Relaxed surfaces of SiIn7Ag24 (Pm-3m)

Miller indices refer to the conventional cell with roughly a = 8.3 Å. A slab's termination, or an adsorbate's site, needn't be the most stable one. Unless it was free, the lattice is the bulk crystal's, which may come from another functional.

A (111) slab (48 Ag, 14 In and 2 Si atoms), relaxed in RPBE with the first 32 atoms held:
64
Lattice="12.1072 0 0 6.0536 10.4851 0 0 0 21.8707" pbc="T T F"
In 12.107 3.501 5.682
In 9.086 8.735 5.682
In 15.129 8.735 5.682
Ag 4.575 0.944 5.941
Ag 7.532 0.944 5.941
Ag 3.105 3.49 5.941
Ag 9.002 3.49 5.941
Ag 4.584 6.051 5.941
Ag 7.523 6.051 5.941
Ag 1.546 0.893 5.976
Ag 10.561 0.893 5.976
Ag 10.598 6.119 5.982
Ag 13.616 6.119 5.982
Ag 6.054 8.7 5.976
Ag 12.107 8.733 5.982
Si 6.054 3.495 6.149
In 0 0 8.428
Ag 3.036 0 8.428
In 6.054 0 8.428
Ag 9.072 0 8.428
Ag 1.518 2.629 8.428
Ag 4.57 2.639 8.379
Ag 7.537 2.639 8.379
Ag 10.589 2.629 8.428
In 3.027 5.243 8.428
Ag 6.054 5.208 8.379
In 9.08 5.243 8.428
Ag 4.536 7.856 8.428
Ag 7.571 7.856 8.428
Ag 12.107 5.278 8.478
Ag 10.624 7.846 8.478
Ag 13.59 7.846 8.478
In 3.034 1.752 10.924
Ag 6.054 1.762 10.907
In 9.073 1.752 10.924
Ag 12.107 1.785 10.902
Ag 4.553 4.362 10.907
Ag 7.554 4.362 10.907
Ag 10.64 4.409 10.896
Ag 13.575 4.409 10.896
In 6.054 6.982 10.924
Ag 9.138 7.01 10.896
Ag 15.076 7.01 10.896
Ag 7.599 9.593 10.902
Ag 10.606 9.551 10.896
Ag 13.609 9.551 10.896
Ag 16.615 9.593 10.902
Si 12.107 6.99 11
Ag 10.612 6.127 13.297
Ag 13.603 6.127 13.297
Ag 12.107 8.717 13.297
Ag 1.502 0.867 13.372
Ag 4.561 0.85 13.368
Ag 7.546 0.85 13.368
Ag 10.605 0.867 13.372
Ag 3.017 3.525 13.368
Ag 9.09 3.525 13.368
Ag 4.51 6.11 13.368
Ag 7.598 6.11 13.368
Ag 6.054 8.751 13.372
In 6.054 3.495 13.69
In 12.107 3.498 13.66
In 9.083 8.736 13.66
In 15.131 8.736 13.66

A (111) slab with H added as an adsorbate (48 Ag, 1 H, 14 In and 2 Si atoms), relaxed in RPBE with the first 32 atoms held:
65
Lattice="12.1072 0 0 6.0536 10.4851 0 0 0 21.8707" pbc="T T F"
In 6.054 3.495 5.703
In 12.107 3.502 5.727
In 9.087 8.734 5.727
In 15.128 8.734 5.727
Ag 1.505 0.869 5.994
Ag 4.558 0.854 6.014
Ag 7.549 0.854 6.014
Ag 10.602 0.869 5.994
Ag 3.019 3.52 6.014
Ag 9.089 3.52 6.014
Ag 4.514 6.111 6.014
Ag 7.593 6.111 6.014
Ag 6.054 8.747 5.994
Ag 10.616 6.129 6.068
Ag 13.598 6.129 6.068
Ag 12.107 8.712 6.068
In 3.027 1.748 8.471
Ag 6.054 1.742 8.478
In 9.08 1.748 8.471
Ag 12.107 1.753 8.464
Ag 4.536 4.371 8.478
Ag 7.571 4.371 8.478
Ag 10.624 4.421 8.471
Ag 13.59 4.421 8.471
In 6.054 6.99 8.471
Ag 9.141 6.99 8.471
Si 12.107 6.99 8.471
Ag 15.073 6.99 8.471
Ag 7.571 9.609 8.464
Ag 10.624 9.559 8.471
Ag 13.59 9.559 8.471
Ag 16.643 9.609 8.464
Ag 13.583 2.629 10.911
Ag 12.114 5.261 10.884
Ag 7.598 7.849 10.948
Ag 13.589 7.844 10.873
Ag 10.612 7.858 10.886
Ag 16.605 7.87 10.909
Ag 15.113 10.444 10.919
Ag 9.067 10.45 10.911
Ag 4.574 2.636 11.048
Ag 7.535 2.619 10.963
Ag 10.593 2.659 10.953
Ag 6.034 5.209 11
In 15.117 5.232 10.995
In 9.117 5.261 10.968
In 12.09 10.469 10.994
In 18.14 10.478 10.995
Si 6.515 3.728 13.213
Ag 4.433 0.769 13.385
Ag 1.498 0.868 13.416
Ag 7.556 0.935 13.384
Ag 10.553 0.877 13.404
Ag 2.886 3.458 13.386
Ag 4.547 6.139 13.384
Ag 10.609 6.128 13.404
Ag 13.591 6.134 13.41
Ag 6.032 8.711 13.404
Ag 12.103 8.713 13.412
Ag 9.098 3.486 13.524
Ag 7.549 6.127 13.494
In 9.047 8.689 13.749
In 15.102 8.745 13.712
In 12.056 3.497 13.754
H 5.476 3.253 14.236

A (111) slab with H added as an adsorbate (48 Ag, 1 H, 14 In and 2 Si atoms), relaxed in RPBE with the first 32 atoms held:
65
Lattice="12.1072 0 0 6.0536 10.4851 0 0 0 21.8707" pbc="T T F"
In 12.107 3.501 5.682
In 9.086 8.735 5.682
In 15.129 8.735 5.682
Ag 4.575 0.944 5.941
Ag 7.532 0.944 5.941
Ag 3.105 3.49 5.941
Ag 9.002 3.49 5.941
Ag 4.584 6.051 5.941
Ag 7.523 6.051 5.941
Ag 1.546 0.893 5.976
Ag 10.561 0.893 5.976
Ag 10.598 6.119 5.982
Ag 13.616 6.119 5.982
Ag 6.054 8.7 5.976
Ag 12.107 8.733 5.982
Si 6.054 3.495 6.149
In 0 0 8.428
Ag 3.036 0 8.428
In 6.054 0 8.428
Ag 9.072 0 8.428
Ag 1.518 2.629 8.428
Ag 4.57 2.639 8.379
Ag 7.537 2.639 8.379
Ag 10.589 2.629 8.428
In 3.027 5.243 8.428
Ag 6.054 5.208 8.379
In 9.08 5.243 8.428
Ag 4.536 7.856 8.428
Ag 7.571 7.856 8.428
Ag 12.107 5.278 8.478
Ag 10.624 7.846 8.478
Ag 13.59 7.846 8.478
In 3.063 1.736 10.941
In 9.044 1.736 10.941
Ag 6.054 1.761 10.904
Ag 12.107 1.789 10.896
Ag 4.548 4.369 10.89
Ag 7.559 4.369 10.89
Ag 10.634 4.409 10.901
Ag 13.581 4.409 10.901
In 6.054 6.984 10.916
Ag 9.143 7.008 10.883
Ag 15.071 7.008 10.883
Ag 7.6 9.596 10.88
Ag 10.615 9.557 10.899
Ag 13.6 9.557 10.899
Ag 16.615 9.596 10.88
Si 12.107 7.137 11.164
Ag 10.602 6.138 13.309
Ag 13.612 6.138 13.309
Ag 6.054 8.757 13.348
Ag 1.501 0.866 13.375
Ag 10.606 0.866 13.375
Ag 3.022 3.528 13.382
Ag 9.085 3.528 13.382
Ag 4.507 6.109 13.368
Ag 7.6 6.109 13.368
Ag 12.107 8.753 13.391
Ag 4.529 0.886 13.463
Ag 7.578 0.886 13.463
In 12.107 3.506 13.593
In 9.038 8.712 13.641
In 15.177 8.712 13.641
In 6.054 3.549 13.674
H 12.107 10.464 14.255

A (111) slab with H added as an adsorbate (48 Ag, 1 H, 14 In and 2 Si atoms), relaxed in RPBE with the first 32 atoms held:
65
Lattice="12.1072 0 0 6.0536 10.4851 0 0 0 21.8707" pbc="T T F"
In 6.054 3.495 5.703
In 12.107 3.502 5.727
In 9.087 8.734 5.727
In 15.128 8.734 5.727
Ag 1.505 0.869 5.994
Ag 4.558 0.854 6.014
Ag 7.549 0.854 6.014
Ag 10.602 0.869 5.994
Ag 3.019 3.52 6.014
Ag 9.089 3.52 6.014
Ag 4.514 6.111 6.014
Ag 7.593 6.111 6.014
Ag 6.054 8.747 5.994
Ag 10.616 6.129 6.068
Ag 13.598 6.129 6.068
Ag 12.107 8.712 6.068
In 3.027 1.748 8.471
Ag 6.054 1.742 8.478
In 9.08 1.748 8.471
Ag 12.107 1.753 8.464
Ag 4.536 4.371 8.478
Ag 7.571 4.371 8.478
Ag 10.624 4.421 8.471
Ag 13.59 4.421 8.471
In 6.054 6.99 8.471
Ag 9.141 6.99 8.471
Si 12.107 6.99 8.471
Ag 15.073 6.99 8.471
Ag 7.571 9.609 8.464
Ag 10.624 9.559 8.471
Ag 13.59 9.559 8.471
Ag 16.643 9.609 8.464
Ag 7.555 2.638 10.923
Ag 13.605 2.642 10.94
Ag 10.612 2.653 10.937
Ag 6.062 5.224 10.923
Ag 12.106 5.272 10.866
Ag 10.618 7.848 10.866
Ag 13.593 7.848 10.893
Ag 7.604 7.864 10.937
Ag 16.608 7.858 10.949
Ag 9.091 10.461 10.94
Ag 15.11 10.454 10.949
In 0.019 0.011 11.046
Ag 4.57 2.638 10.997
In 15.109 5.222 11.031
In 9.111 5.261 11.001
In 12.077 10.473 11.031
Si 6.156 3.554 13.137
Ag 10.54 0.893 13.426
Ag 7.505 0.957 13.425
Ag 8.964 3.468 13.431
Ag 4.582 6.021 13.425
Ag 7.486 6.029 13.431
Ag 10.599 6.119 13.41
Ag 13.592 6.107 13.439
Ag 6.043 8.682 13.426
Ag 12.085 8.717 13.439
Ag 1.506 0.869 13.507
Ag 4.552 0.921 13.516
Ag 3.073 3.482 13.516
In 12.025 3.518 13.7
In 9.059 8.655 13.7
In 15.11 8.724 13.661
H 2.996 1.729 14.35

A (111) slab with Cl added as an adsorbate (48 Ag, 1 Cl, 14 In and 2 Si atoms), relaxed in RPBE with the first 32 atoms held:
65
Lattice="12.1072 0 0 6.0536 10.4851 0 0 0 21.8707" pbc="T T F"
In 12.107 3.501 5.682
In 9.086 8.735 5.682
In 15.129 8.735 5.682
Ag 4.575 0.944 5.941
Ag 7.532 0.944 5.941
Ag 3.105 3.49 5.941
Ag 9.002 3.49 5.941
Ag 4.584 6.051 5.941
Ag 7.523 6.051 5.941
Ag 1.546 0.893 5.976
Ag 10.561 0.893 5.976
Ag 10.598 6.119 5.982
Ag 13.616 6.119 5.982
Ag 6.054 8.7 5.976
Ag 12.107 8.733 5.982
Si 6.054 3.495 6.149
In 0 0 8.428
Ag 3.036 0 8.428
In 6.054 0 8.428
Ag 9.072 0 8.428
Ag 1.518 2.629 8.428
Ag 4.57 2.639 8.379
Ag 7.537 2.639 8.379
Ag 10.589 2.629 8.428
In 3.027 5.243 8.428
Ag 6.054 5.208 8.379
In 9.08 5.243 8.428
Ag 4.536 7.856 8.428
Ag 7.571 7.856 8.428
Ag 12.107 5.278 8.478
Ag 10.624 7.846 8.478
Ag 13.59 7.846 8.478
In 3.043 1.73 10.929
Ag 6.054 1.741 10.945
In 9.064 1.73 10.929
Ag 12.107 1.775 10.892
Ag 4.552 4.356 10.88
Ag 7.555 4.356 10.88
Ag 10.637 4.39 10.887
Ag 13.578 4.39 10.887
In 6.054 6.972 10.926
Ag 9.141 6.998 10.875
Ag 15.073 6.998 10.875
Ag 10.618 9.546 10.945
Ag 13.597 9.546 10.945
Ag 7.599 9.581 10.872
Ag 16.616 9.581 10.872
Si 12.107 7.108 11.15
Ag 10.587 6.078 13.3
Ag 13.627 6.078 13.3
Ag 1.475 0.843 13.359
Ag 10.632 0.843 13.359
Ag 4.462 0.911 13.38
Ag 7.645 0.911 13.38
Ag 3.009 3.525 13.366
Ag 9.098 3.525 13.366
Ag 4.516 6.085 13.365
Ag 7.592 6.085 13.365
Ag 12.107 8.613 13.361
Ag 6.054 8.727 13.356
In 6.054 3.546 13.646
In 12.107 3.476 13.635
In 9.015 8.677 13.623
In 15.2 8.677 13.623
Cl 12.107 10.366 15.389

A (111) slab with Cl added as an adsorbate (48 Ag, 1 Cl, 14 In and 2 Si atoms), relaxed in RPBE with the first 32 atoms held:
65
Lattice="12.1072 0 0 6.0536 10.4851 0 0 0 21.8707" pbc="T T F"
In 6.054 3.495 5.703
In 12.107 3.502 5.727
In 9.087 8.734 5.727
In 15.128 8.734 5.727
Ag 1.505 0.869 5.994
Ag 4.558 0.854 6.014
Ag 7.549 0.854 6.014
Ag 10.602 0.869 5.994
Ag 3.019 3.52 6.014
Ag 9.089 3.52 6.014
Ag 4.514 6.111 6.014
Ag 7.593 6.111 6.014
Ag 6.054 8.747 5.994
Ag 10.616 6.129 6.068
Ag 13.598 6.129 6.068
Ag 12.107 8.712 6.068
In 3.027 1.748 8.471
Ag 6.054 1.742 8.478
In 9.08 1.748 8.471
Ag 12.107 1.753 8.464
Ag 4.536 4.371 8.478
Ag 7.571 4.371 8.478
Ag 10.624 4.421 8.471
Ag 13.59 4.421 8.471
In 6.054 6.99 8.471
Ag 9.141 6.99 8.471
Si 12.107 6.99 8.471
Ag 15.073 6.99 8.471
Ag 7.571 9.609 8.464
Ag 10.624 9.559 8.471
Ag 13.59 9.559 8.471
Ag 16.643 9.609 8.464
Ag 4.561 2.628 10.92
Ag 7.549 2.623 10.915
Ag 10.619 2.655 10.934
Ag 13.597 2.652 10.933
Ag 12.113 5.271 10.888
Ag 10.628 7.845 10.852
Ag 13.601 7.847 10.86
Ag 9.108 10.45 10.913
Ag 15.114 10.443 10.916
Ag 6.06 5.222 11.007
In 9.096 5.266 11.021
In 15.121 5.27 11.012
Ag 7.591 7.857 10.998
Ag 16.634 7.854 10.998
In 6.055 10.468 11.019
In 12.109 10.45 11.001
Si 6.055 3.37 13.115
Ag 1.578 0.916 13.395
Ag 10.542 0.919 13.396
Ag 4.596 0.994 13.431
Ag 7.531 0.979 13.422
Ag 3.061 3.462 13.406
Ag 9.041 3.463 13.408
Ag 13.605 6.141 13.427
Ag 10.635 6.15 13.416
Ag 12.12 8.735 13.416
Ag 4.535 5.969 13.45
Ag 7.602 6 13.454
Ag 6.059 8.838 13.454
In 12.112 3.515 13.713
In 9.178 8.806 13.652
In 15.064 8.79 13.654
Cl 6.088 7.027 15.442

A (111) slab with Cl added as an adsorbate (48 Ag, 1 Cl, 14 In and 2 Si atoms), relaxed in RPBE with the first 32 atoms held:
65
Lattice="12.1072 0 0 6.0536 10.4851 0 0 0 21.8707" pbc="T T F"
In 6.054 3.495 5.703
In 12.107 3.502 5.727
In 9.087 8.734 5.727
In 15.128 8.734 5.727
Ag 1.505 0.869 5.994
Ag 4.558 0.854 6.014
Ag 7.549 0.854 6.014
Ag 10.602 0.869 5.994
Ag 3.019 3.52 6.014
Ag 9.089 3.52 6.014
Ag 4.514 6.111 6.014
Ag 7.593 6.111 6.014
Ag 6.054 8.747 5.994
Ag 10.616 6.129 6.068
Ag 13.598 6.129 6.068
Ag 12.107 8.712 6.068
In 3.027 1.748 8.471
Ag 6.054 1.742 8.478
In 9.08 1.748 8.471
Ag 12.107 1.753 8.464
Ag 4.536 4.371 8.478
Ag 7.571 4.371 8.478
Ag 10.624 4.421 8.471
Ag 13.59 4.421 8.471
In 6.054 6.99 8.471
Ag 9.141 6.99 8.471
Si 12.107 6.99 8.471
Ag 15.073 6.99 8.471
Ag 7.571 9.609 8.464
Ag 10.624 9.559 8.471
Ag 13.59 9.559 8.471
Ag 16.643 9.609 8.464
Ag 3.049 0.01 10.873
Ag 4.552 2.644 10.936
Ag 7.529 2.632 10.947
Ag 10.62 2.651 10.898
Ag 12.084 5.274 10.872
Ag 13.578 7.845 10.867
Ag 16.609 7.869 10.916
Ag 15.106 10.448 10.95
In 0.005 0.008 10.97
Ag 13.595 2.657 10.951
In 9.039 5.262 11.035
In 15.093 5.258 10.982
Ag 7.606 7.845 11.017
Ag 10.569 7.838 10.956
In 12.096 10.457 10.985
Ag 6.046 5.241 11.065
Si 5.997 3.233 13.175
Ag 9.174 3.354 13.345
Ag 6.011 8.714 13.345
Ag 10.601 0.846 13.404
Ag 1.561 0.909 13.394
Ag 7.55 0.926 13.443
Ag 3.149 3.495 13.423
Ag 10.705 6.061 13.398
Ag 13.606 6.12 13.427
Ag 4.422 6.198 13.414
Ag 12.128 8.727 13.398
Ag 4.596 0.955 13.494
In 9.13 8.868 13.617
In 12.189 3.466 13.748
In 15.089 8.775 13.748
Ag 7.155 5.395 13.831
Cl 8.662 6.785 15.418

A (111) slab with Cl added as an adsorbate (48 Ag, 1 Cl, 14 In and 2 Si atoms), relaxed in RPBE with the first 32 atoms held:
65
Lattice="12.1072 0 0 6.0536 10.4851 0 0 0 21.8707" pbc="T T F"
In 12.107 3.501 5.682
In 9.086 8.735 5.682
In 15.129 8.735 5.682
Ag 4.575 0.944 5.941
Ag 7.532 0.944 5.941
Ag 3.105 3.49 5.941
Ag 9.002 3.49 5.941
Ag 4.584 6.051 5.941
Ag 7.523 6.051 5.941
Ag 1.546 0.893 5.976
Ag 10.561 0.893 5.976
Ag 10.598 6.119 5.982
Ag 13.616 6.119 5.982
Ag 6.054 8.7 5.976
Ag 12.107 8.733 5.982
Si 6.054 3.495 6.149
In 0 0 8.428
Ag 3.036 0 8.428
In 6.054 0 8.428
Ag 9.072 0 8.428
Ag 1.518 2.629 8.428
Ag 4.57 2.639 8.379
Ag 7.537 2.639 8.379
Ag 10.589 2.629 8.428
In 3.027 5.243 8.428
Ag 6.054 5.208 8.379
In 9.08 5.243 8.428
Ag 4.536 7.856 8.428
Ag 7.571 7.856 8.428
Ag 12.107 5.278 8.478
Ag 10.624 7.846 8.478
Ag 13.59 7.846 8.478
In 3.035 1.752 10.918
Ag 6.054 1.768 10.905
In 9.073 1.752 10.918
Ag 12.107 1.792 10.899
Ag 4.558 4.358 10.905
Ag 7.549 4.358 10.905
Ag 10.638 4.416 10.9
Ag 13.577 4.416 10.9
In 6.054 6.981 10.918
Ag 9.143 7.005 10.9
Ag 15.071 7.005 10.9
Ag 10.613 9.55 10.9
Ag 13.602 9.55 10.9
Ag 7.605 9.589 10.899
Ag 16.609 9.589 10.899
Si 12.107 6.99 11.037
Ag 10.604 6.122 13.313
Ag 13.61 6.122 13.313
Ag 12.107 8.725 13.313
Ag 1.501 0.867 13.354
Ag 4.571 0.875 13.355
Ag 7.536 0.875 13.355
Ag 10.606 0.867 13.354
Ag 3.043 3.521 13.355
Ag 9.064 3.521 13.355
Ag 4.526 6.089 13.355
Ag 7.581 6.089 13.355
Ag 6.054 8.752 13.354
In 12.107 3.503 13.68
In 9.087 8.734 13.68
In 15.127 8.734 13.68
In 6.054 3.495 14.176
Cl 6.054 3.495 16.634

A (111) slab (48 Ag, 14 In and 2 Si atoms), relaxed in RPBE with the first 32 atoms held:
64
Lattice="12.1072 0 0 6.0536 10.4851 0 0 0 21.8707" pbc="T T F"
In 6.054 3.495 5.703
In 12.107 3.502 5.727
In 9.087 8.734 5.727
In 15.128 8.734 5.727
Ag 1.505 0.869 5.994
Ag 4.558 0.854 6.014
Ag 7.549 0.854 6.014
Ag 10.602 0.869 5.994
Ag 3.019 3.52 6.014
Ag 9.089 3.52 6.014
Ag 4.514 6.111 6.014
Ag 7.593 6.111 6.014
Ag 6.054 8.747 5.994
Ag 10.616 6.129 6.068
Ag 13.598 6.129 6.068
Ag 12.107 8.712 6.068
In 3.027 1.748 8.471
Ag 6.054 1.742 8.478
In 9.08 1.748 8.471
Ag 12.107 1.753 8.464
Ag 4.536 4.371 8.478
Ag 7.571 4.371 8.478
Ag 10.624 4.421 8.471
Ag 13.59 4.421 8.471
In 6.054 6.99 8.471
Ag 9.141 6.99 8.471
Si 12.107 6.99 8.471
Ag 15.073 6.99 8.471
Ag 7.571 9.609 8.464
Ag 10.624 9.559 8.471
Ag 13.59 9.559 8.471
Ag 16.643 9.609 8.464
Ag 4.562 2.635 10.949
Ag 10.609 2.65 10.944
Ag 13.602 2.651 10.944
Ag 6.05 5.215 10.949
Ag 12.107 5.266 10.885
Ag 10.621 7.846 10.88
Ag 13.596 7.847 10.883
Ag 7.605 7.859 10.945
Ag 16.61 7.86 10.945
Ag 9.102 10.452 10.944
Ag 15.113 10.452 10.943
Ag 7.54 2.635 10.953
In 9.108 5.255 10.994
In 15.105 5.256 10.995
In 6.053 10.483 11.005
In 12.106 10.452 10.995
Si 6.049 3.497 13.18
Ag 1.557 0.895 13.404
Ag 7.534 0.949 13.424
Ag 10.549 0.897 13.405
Ag 4.578 0.956 13.423
Ag 3.108 3.482 13.426
Ag 8.997 3.482 13.425
Ag 4.588 6.043 13.425
Ag 7.512 6.037 13.425
Ag 10.606 6.123 13.419
Ag 13.605 6.122 13.42
Ag 6.054 8.681 13.403
Ag 12.107 8.717 13.418
In 12.107 3.499 13.712
In 9.087 8.732 13.709
In 15.129 8.732 13.713
